Relaxed structures: Fm-3m Au(100) on C2/c Y2SiO5(10-1)

10 cells of Au(100) on 1 of Y2SiO5(10-1), with [01-3] along [010]; the film is strained by +3.1% and −4.0% in the plane and +0.8% along its normal. The learned potential PET-MAD placed the film on the substrate, for up to three pairs of terminations. DFT then relaxed up to 6 Å on each side of the interface, with the rest of the substrate held and the rest of the film rigid, and the same atoms of each slab alone.

The interface (Au60O80Si16Y32), relaxed in r2SCAN+rVV10:
188
Lattice="6.704 0 0 0 12.4875 0 0 0 46.08" pbc="T T F"
O 2.984 3.178 7.1
O 0.395 9.418 7.074
O 1.784 0.654 7.237
O 1.585 6.897 7.24
Y 1.71 4.808 7.8
Y 1.655 11.051 7.794
Si 2.59 1.858 7.95
Si 0.768 8.102 7.938
O 6.327 4.35 8.029
O 3.739 10.589 8.03
Y 5.967 2.315 8.744
Y 4.083 8.552 8.746
O 3.911 1.316 8.787
O 6.143 7.563 8.765
O 1.522 2.506 9.064
O 1.824 8.751 9.065
O 6.327 0.091 9.432
O 3.731 6.327 9.432
Y 5.83 5.545 9.835
Y 4.233 11.784 9.84
O 1.383 5.298 10.012
O 1.971 11.54 10.008
O 5.968 3.351 10.626
O 4.085 9.591 10.627
Si 2.751 5.924 10.672
Si 0.605 12.168 10.668
Y 1.646 3.095 11.202
Y 1.706 9.342 11.202
O 3.372 4.613 11.407
O 6.68 10.858 11.399
O 0.918 0.916 11.639
O 2.44 7.162 11.638
O 5.743 5.852 12.156
O 4.314 12.095 12.158
O 3.344 2.121 12.443
O 0.009 8.365 12.443
Y 5.062 3.652 12.634
Y 4.994 9.896 12.634
O 0.649 3.321 13.114
O 2.703 9.565 13.114
Si 3.963 0.807 13.186
Si 6.093 7.051 13.186
Y 0.849 1.166 13.857
O 5.29 1.431 13.93
Y 2.503 7.409 13.857
O 4.766 7.675 13.93
O 2.914 0.32 14.332
O 0.438 6.564 14.332
O 2.914 5.276 14.532
O 0.438 11.52 14.532
O 5.29 4.165 14.935
O 4.766 10.408 14.935
Y 0.849 4.43 15.007
Y 2.503 10.674 15.007
O 0.649 2.274 15.75
Si 3.963 4.789 15.678
O 2.703 8.518 15.75
Si 6.093 11.032 15.678
Y 5.062 1.943 16.23
Y 4.994 8.187 16.23
O 3.344 3.474 16.421
O 0.009 9.718 16.421
O 4.334 6.005 16.672
O 5.722 12.249 16.672
O 0.982 4.715 17.259
O 2.37 10.959 17.259
O 3.361 1.002 17.509
O 6.695 7.246 17.509
Y 1.642 2.533 17.701
Y 1.71 8.777 17.701
O 6.055 2.202 18.181
O 4.001 8.446 18.181
Si 0.611 5.932 18.252
Si 2.741 12.175 18.252
Y 5.855 0.046 18.924
Y 4.201 6.29 18.924
O 1.414 0.312 18.996
O 1.938 6.556 18.996
O 6.266 5.444 19.398
O 3.79 11.688 19.398
O 3.79 4.157 19.598
O 6.266 10.4 19.598
O 1.414 3.046 20.001
O 1.938 9.289 20.001
Y 5.855 3.311 20.073
Y 4.201 9.555 20.073
Si 2.741 3.669 20.745
Si 0.611 9.913 20.745
O 6.055 1.155 20.816
O 4.001 7.399 20.816
Y 1.642 0.824 21.296
Y 1.71 7.068 21.296
O 6.674 8.584 21.448
O 3.374 2.344 21.462
O 2.389 4.886 21.74
O 0.963 11.128 21.747
O 5.772 3.575 22.315
O 4.274 9.82 22.322
O 0.082 6.101 22.625
O 3.266 12.349 22.64
Y 5.069 1.399 22.744
Y 4.989 7.638 22.739
O 0.716 1.138 23.294
Si 6.107 4.786 23.317
O 2.643 7.374 23.284
Si 3.95 11.032 23.325
O 4.741 5.46 23.934
O 5.321 11.711 23.933
Y 2.432 5.202 24.004
Y 0.927 11.458 24.017
O 0.375 4.312 24.547
O 0.43 9.337 24.496
O 2.925 3.099 24.593
O 2.992 10.576 24.576
O 5.322 1.911 24.97
O 4.739 8.141 24.97
Y 0.925 2.115 25.23
Y 2.407 8.324 25.225
Si 6.066 8.848 25.627
Si 4.038 2.639 25.69
O 0.441 0.074 25.893
O 2.896 6.284 25.861
Y 5.006 6.015 26.138
Y 5.023 12.222 26.132
O 0.149 7.575 26.286
O 3.316 1.369 26.425
O 4.589 3.897 26.534
O 5.544 10.111 26.482
Au 0.34 0.273 28.574
Au 1.567 2.781 28.59
Au 5.678 3.925 28.649
Au 2.737 5.316 28.606
Au 1.653 8.976 28.647
Au 4.307 1.377 28.744
Au 0.149 6.542 28.677
Au 4.182 7.728 28.677
Au 2.919 11.418 28.68
Au 5.644 10.215 28.754
Au 3.544 3.381 30.622
Au 2.227 0.874 30.692
Au 6.251 2.07 30.695
Au 0.838 4.609 30.682
Au 4.871 5.833 30.66
Au 0.891 10.859 30.71
Au 4.938 12.058 30.747
Au 2.188 7.103 30.75
Au 6.243 8.354 30.752
Au 3.573 9.588 30.772
Au 1.527 2.736 32.748
Au 5.546 3.966 32.744
Au 2.871 5.2 32.75
Au 0.205 0.241 32.783
Au 4.204 1.492 32.757
Au 0.183 6.457 32.781
Au 4.222 7.688 32.779
Au 1.545 8.973 32.785
Au 5.563 10.216 32.804
Au 2.864 11.487 32.773
Au 2.197 0.848 34.826
Au 6.22 2.097 34.826
Au 3.538 3.346 34.826
Au 0.857 4.594 34.826
Au 4.879 5.843 34.826
Au 2.197 7.092 34.826
Au 6.22 8.341 34.826
Au 3.538 9.589 34.826
Au 0.857 10.838 34.826
Au 4.879 12.087 34.826
Au 0.179 0.216 36.912
Au 4.201 1.465 36.912
Au 1.52 2.714 36.912
Au 5.542 3.962 36.912
Au 2.86 5.211 36.912
Au 0.179 6.46 36.912
Au 4.201 7.709 36.912
Au 1.52 8.957 36.912
Au 5.542 10.206 36.912
Au 2.86 11.455 36.912
Au 2.191 0.841 38.974
Au 6.214 2.089 38.974
Au 3.532 3.338 38.974
Au 0.851 4.587 38.974
Au 4.873 5.836 38.974
Au 2.191 7.084 38.974
Au 6.214 8.333 38.974
Au 3.532 9.582 38.974
Au 0.851 10.831 38.974
Au 4.873 12.079 38.974

The strained slab of Fm-3m Au(100) alone (Au60), relaxed in r2SCAN+rVV10:
60
Lattice="6.704 0 0 0 12.4875 0 0 0 24" pbc="T T F"
Au 0.183 0.225 6.882
Au 4.205 1.474 6.882
Au 1.523 2.723 6.882
Au 5.546 3.971 6.882
Au 2.864 5.22 6.882
Au 0.183 6.469 6.882
Au 4.205 7.718 6.882
Au 1.523 8.966 6.882
Au 5.546 10.215 6.882
Au 2.864 11.464 6.882
Au 2.193 0.849 8.916
Au 6.215 2.098 8.916
Au 3.534 3.347 8.916
Au 0.852 4.596 8.916
Au 4.875 5.845 8.916
Au 2.193 7.093 8.916
Au 6.215 8.342 8.916
Au 3.534 9.591 8.916
Au 0.852 10.839 8.916
Au 4.875 12.088 8.916
Au 0.183 0.226 10.976
Au 4.205 1.475 10.976
Au 1.523 2.724 10.976
Au 5.546 3.972 10.976
Au 2.864 5.221 10.976
Au 0.183 6.47 10.976
Au 4.205 7.719 10.976
Au 1.523 8.967 10.976
Au 5.546 10.216 10.976
Au 2.864 11.465 10.976
Au 2.195 0.851 13.037
Au 6.218 2.1 13.037
Au 3.536 3.349 13.037
Au 0.855 4.597 13.037
Au 4.877 5.846 13.037
Au 2.195 7.095 13.037
Au 6.218 8.344 13.037
Au 3.536 9.592 13.037
Au 0.855 10.841 13.037
Au 4.877 12.09 13.037
Au 0.177 0.219 15.124
Au 4.199 1.468 15.124
Au 1.517 2.717 15.124
Au 5.54 3.965 15.124
Au 2.858 5.214 15.124
Au 0.177 6.463 15.124
Au 4.199 7.712 15.124
Au 1.517 8.96 15.124
Au 5.54 10.209 15.124
Au 2.858 11.458 15.124
Au 2.189 0.844 17.185
Au 6.212 2.092 17.185
Au 3.53 3.341 17.185
Au 0.849 4.59 17.185
Au 4.871 5.839 17.185
Au 2.189 7.088 17.185
Au 6.212 8.336 17.185
Au 3.53 9.585 17.185
Au 0.849 10.834 17.185
Au 4.871 12.082 17.185

The interface (Au60O80Si16Y32), relaxed in r2SCAN+rVV10:
188
Lattice="6.704 0 0 0 12.4875 0 0 0 46.08" pbc="T T F"
O 3.948 6.205 6.846
O 6.107 12.444 6.848
O 1.373 5.324 7.284
O 1.976 11.562 7.282
Y 5.903 5.537 7.432
Y 4.15 11.778 7.428
Si 2.784 5.902 7.913
Si 0.568 12.144 7.915
O 6 3.556 8.038
O 4.055 9.799 8.039
Y 1.461 3.179 8.546
Y 1.892 9.421 8.546
O 0.897 0.965 8.853
O 3.217 4.616 8.854
O 2.464 7.208 8.856
O 0.14 10.86 8.861
O 5.678 5.846 9.571
O 4.377 12.091 9.567
O 3.307 2.072 9.687
O 0.044 8.314 9.688
Y 4.96 3.655 9.966
Y 5.098 9.901 9.966
Si 3.933 0.823 10.518
O 0.611 3.321 10.476
Si 6.122 7.066 10.522
O 2.741 9.565 10.477
Y 0.798 1.146 11.143
Y 2.554 7.391 11.145
O 5.234 1.468 11.278
O 4.821 7.712 11.28
O 2.868 0.327 11.637
O 0.482 6.572 11.643
O 2.921 5.271 11.879
O 0.429 11.515 11.879
O 5.29 4.165 12.282
O 4.766 10.408 12.282
Y 0.849 4.43 12.354
Y 2.503 10.674 12.354
Si 3.963 4.789 13.026
Si 6.093 11.032 13.026
O 0.649 2.274 13.097
O 2.703 8.518 13.097
Y 5.062 1.943 13.577
Y 4.994 8.187 13.577
O 3.344 3.474 13.768
O 0.009 9.718 13.768
O 4.334 6.005 14.019
O 5.722 12.249 14.019
O 0.982 4.715 14.606
O 2.37 10.959 14.606
O 3.361 1.002 14.857
O 6.695 7.246 14.857
Y 1.642 2.533 15.048
Y 1.71 8.777 15.048
O 6.055 2.202 15.528
O 4.001 8.446 15.528
Si 0.611 5.932 15.599
Si 2.741 12.175 15.599
Y 5.855 0.046 16.271
O 1.414 0.312 16.343
Y 4.201 6.29 16.271
O 1.938 6.556 16.343
O 6.266 5.444 16.746
O 3.79 11.688 16.746
O 3.79 4.157 16.946
O 6.266 10.4 16.946
O 1.414 3.046 17.348
O 1.938 9.289 17.348
Y 5.855 3.311 17.42
Y 4.201 9.555 17.42
Si 2.741 3.669 18.092
Si 0.611 9.913 18.092
O 6.055 1.155 18.163
O 4.001 7.399 18.163
Y 1.642 0.824 18.643
Y 1.71 7.068 18.643
O 3.361 2.355 18.834
O 6.695 8.599 18.834
O 2.37 4.886 19.085
O 0.982 11.13 19.085
O 5.722 3.596 19.672
O 4.334 9.84 19.672
O 0.009 6.127 19.923
O 3.344 12.37 19.923
Y 5.062 1.414 20.114
Y 4.994 7.658 20.114
O 0.649 1.083 20.594
O 2.703 7.327 20.594
Si 6.093 4.812 20.666
Si 3.963 11.056 20.666
Y 2.512 5.16 21.331
Y 0.838 11.407 21.333
O 4.767 5.436 21.407
O 5.282 11.674 21.422
O 0.438 4.328 21.81
O 2.897 10.555 21.785
O 0.443 9.266 22.027
O 2.891 3.023 22.055
O 5.253 1.899 22.425
O 4.787 8.149 22.436
Y 0.818 2.201 22.497
Y 2.512 8.44 22.492
O 0.657 0.04 23.22
Si 3.954 2.553 23.193
O 2.692 6.271 23.215
Si 6.105 8.79 23.181
Y 5.033 5.982 23.713
Y 5.03 12.218 23.739
O 0.017 7.519 23.991
O 3.362 1.305 24.051
O 4.373 3.794 24.131
O 5.725 10.018 24.154
O 0.909 2.422 24.747
O 2.396 8.662 24.749
O 3.258 11.242 24.772
O 0.017 5.006 24.945
Y 1.531 0.24 25.168
Y 1.828 6.469 25.167
O 3.996 6.139 25.634
Si 2.785 9.951 25.644
Si 0.599 3.684 25.713
O 6.066 12.323 25.666
Y 4.205 4.181 26.303
O 1.997 4.283 26.327
Y 5.966 10.347 26.332
O 1.446 10.573 26.36
O 3.951 9.538 26.69
O 6.194 3.257 26.83
Au 2.565 0.966 28.804
Au 6.639 2.149 28.771
Au 2.493 7.206 28.844
Au 5.144 12.248 28.831
Au 1.123 4.81 28.897
Au 5.114 5.982 28.908
Au 6.603 8.382 28.852
Au 3.857 9.694 28.907
Au 1.122 10.996 28.867
Au 3.751 3.47 29.114
Au 0.466 0.371 30.853
Au 5.857 4.063 30.909
Au 4.491 7.875 30.947
Au 1.827 9.091 30.912
Au 5.857 10.337 30.876
Au 3.162 11.568 30.902
Au 4.52 1.557 30.963
Au 1.747 2.841 30.958
Au 3.118 5.396 30.995
Au 0.45 6.586 30.969
Au 2.483 0.951 32.976
Au 6.494 2.196 33.001
Au 3.807 3.461 32.979
Au 1.117 4.713 33.015
Au 5.14 5.966 32.991
Au 2.456 7.236 33.013
Au 6.496 8.477 32.981
Au 3.808 9.725 33.004
Au 1.113 10.982 32.953
Au 5.163 12.185 32.988
Au 0.451 0.342 35.047
Au 4.473 1.591 35.047
Au 1.792 2.84 35.047
Au 5.814 4.089 35.047
Au 3.133 5.337 35.047
Au 0.451 6.586 35.047
Au 4.473 7.835 35.047
Au 1.792 9.084 35.047
Au 5.814 10.332 35.047
Au 3.133 11.581 35.047
Au 2.455 0.959 37.133
Au 6.477 2.208 37.133
Au 3.795 3.457 37.133
Au 1.114 4.705 37.133
Au 5.136 5.954 37.133
Au 2.455 7.203 37.133
Au 6.477 8.452 37.133
Au 3.795 9.7 37.133
Au 1.114 10.949 37.133
Au 5.136 12.198 37.133
Au 0.445 0.335 39.195
Au 4.467 1.584 39.195
Au 1.786 2.832 39.195
Au 5.808 4.081 39.195
Au 3.127 5.33 39.195
Au 0.445 6.579 39.195
Au 4.467 7.827 39.195
Au 1.786 9.076 39.195
Au 5.808 10.325 39.195
Au 3.127 11.574 39.195
